Relaxed structures: Al(111) on YF3(001) (β-YF3 structure)

The metal film is strained to fit the substrate, and the learned potential PET-MAD placed it. DFT then relaxed the substrate's upper half and the film's two nearest planes, with the rest of the film rigid.

The substrate's slab alone (72 F and 24 Y atoms), relaxed in r2SCAN+rVV10:
96
Lattice="6.3644 6.8384 0 -12.7287 6.8384 0 0 0 28.7349" pbc="T T F"
F -3.843 3.184 5.501
F 2.521 3.185 5.501
F -10.207 7.071 5.5
F -3.842 7.071 5.5
F 2.522 7.071 5.5
F -3.843 10.023 5.501
F -6.093 5.128 6.167
F 0.271 5.128 6.167
F -6.093 11.967 6.167
Y -2.383 1.709 6.3
Y -8.748 8.547 6.3
Y -2.383 8.547 6.3
Y -3.988 5.128 6.665
Y 2.377 5.128 6.665
Y -3.988 11.966 6.665
F -0.283 1.709 6.825
F -6.647 8.548 6.825
F -0.283 8.548 6.825
F -2.026 3.858 6.897
F -8.39 6.398 6.897
F -2.026 6.398 6.897
F 4.338 6.398 6.897
F -8.39 10.697 6.897
F -2.026 10.697 6.897
F -5.208 3.779 8.04
F 1.156 3.779 8.04
F -11.573 6.478 8.039
F -5.208 6.478 8.039
F 1.156 6.478 8.039
F -5.208 10.618 8.04
Y -7.102 5.129 8.245
Y -0.738 5.129 8.245
F -9.711 8.548 8.199
F -3.347 8.548 8.199
F 3.018 8.548 8.199
Y -7.102 11.967 8.245
Y 0.832 1.71 8.853
Y -5.532 8.548 8.853
Y 0.832 8.548 8.853
F -9.408 5.129 8.955
F -3.043 5.129 8.955
F 3.321 5.129 8.955
F -1.056 2.987 9.094
F -7.421 7.271 9.094
F -1.056 7.271 9.094
F 5.308 7.271 9.094
F -7.421 9.825 9.094
F -1.056 9.825 9.094
F -4.218 2.99 10.251
F 2.146 2.99 10.251
F -10.583 7.268 10.251
F -4.218 7.268 10.251
F 2.146 7.268 10.251
F -4.219 9.828 10.251
F -6.126 5.129 10.382
F 0.238 5.129 10.382
F -6.126 11.967 10.382
Y -2.376 1.71 10.508
Y -8.741 8.548 10.508
Y -2.376 8.548 10.508
F -0.163 1.709 11.141
Y -3.9 5.129 11.101
Y 2.464 5.129 11.101
F -6.528 8.548 11.141
F -0.163 8.548 11.141
Y -3.9 11.967 11.101
F -1.998 3.786 11.297
F -8.363 6.471 11.297
F -1.998 6.471 11.297
F 4.366 6.471 11.297
F -8.363 10.625 11.297
F -1.998 10.625 11.297
F -5.187 3.856 12.461
F 1.178 3.856 12.461
F -11.551 6.401 12.461
F -5.186 6.401 12.461
F 1.178 6.401 12.461
F -9.824 8.548 12.525
F -3.46 8.548 12.525
F 2.905 8.548 12.525
F -5.187 10.694 12.461
Y -7.147 5.128 12.679
Y -0.783 5.128 12.679
Y -7.147 11.967 12.679
Y 0.797 1.709 13.042
Y -5.567 8.548 13.042
Y 0.797 8.548 13.042
F -9.25 5.129 13.181
F -2.886 5.129 13.18
F 3.479 5.129 13.18
F -0.657 3.185 13.842
F -7.021 7.071 13.842
F -0.657 7.071 13.842
F 5.708 7.071 13.842
F -7.021 10.024 13.842
F -0.657 10.024 13.842

The strained film alone (80 Al atoms), relaxed in r2SCAN+rVV10:
80
Lattice="6.3644 6.8384 0 -12.7287 6.8384 0 0 0 28.7349" pbc="T T F"
Al -1.159 2.431 15.815
Al 1.386 3.115 15.815
Al -5.614 3.799 15.815
Al -3.069 4.482 15.815
Al -0.523 5.166 15.815
Al -7.524 5.85 15.815
Al 2.023 5.85 15.815
Al -4.978 6.534 15.815
Al 4.569 6.534 15.815
Al -11.979 7.218 15.815
Al -2.432 7.218 15.815
Al -9.433 7.902 15.815
Al 0.113 7.902 15.815
Al -6.887 8.586 15.815
Al 2.659 8.586 15.815
Al -4.342 9.269 15.815
Al -1.796 9.953 15.815
Al -8.797 10.637 15.815
Al -6.251 11.321 15.815
Al -3.705 12.005 15.815
Al -0.739 0.859 18.194
Al -2.648 2.91 18.194
Al -0.103 3.594 18.194
Al -7.103 4.278 18.194
Al 2.443 4.278 18.194
Al -4.558 4.962 18.194
Al -2.012 5.646 18.194
Al -9.013 6.329 18.194
Al 0.534 6.329 18.194
Al -6.467 7.013 18.194
Al 3.08 7.013 18.194
Al -3.921 7.697 18.194
Al -10.922 8.381 18.194
Al -1.375 8.381 18.194
Al -8.376 9.065 18.194
Al 1.17 9.065 18.194
Al -5.831 9.748 18.194
Al -3.285 10.432 18.194
Al -7.74 11.8 18.194
Al -5.194 12.484 18.194
Al -2.24 1.361 20.572
Al 0.306 2.045 20.572
Al -4.149 3.413 20.572
Al -1.604 4.097 20.572
Al -8.604 4.781 20.572
Al 0.942 4.78 20.572
Al -6.059 5.464 20.572
Al 3.488 5.464 20.572
Al -3.513 6.148 20.572
Al -10.514 6.832 20.572
Al -0.967 6.832 20.572
Al -7.968 7.516 20.572
Al 1.579 7.516 20.572
Al -5.422 8.2 20.572
Al -2.877 8.883 20.572
Al -9.877 9.567 20.572
Al -0.331 9.567 20.572
Al -7.332 10.251 20.572
Al -4.786 10.935 20.572
Al -6.695 12.986 20.572
Al -1.179 2.501 22.875
Al 1.366 3.185 22.875
Al -5.634 3.869 22.875
Al -3.089 4.553 22.875
Al -0.543 5.236 22.875
Al -7.544 5.92 22.875
Al 2.003 5.92 22.875
Al -4.998 6.604 22.875
Al 4.549 6.604 22.875
Al -11.999 7.288 22.875
Al -2.452 7.288 22.875
Al -9.453 7.972 22.875
Al 0.094 7.972 22.875
Al -6.907 8.656 22.875
Al 2.639 8.656 22.875
Al -4.362 9.339 22.875
Al -1.816 10.023 22.875
Al -8.817 10.707 22.875
Al -6.271 11.391 22.875
Al -3.725 12.075 22.875
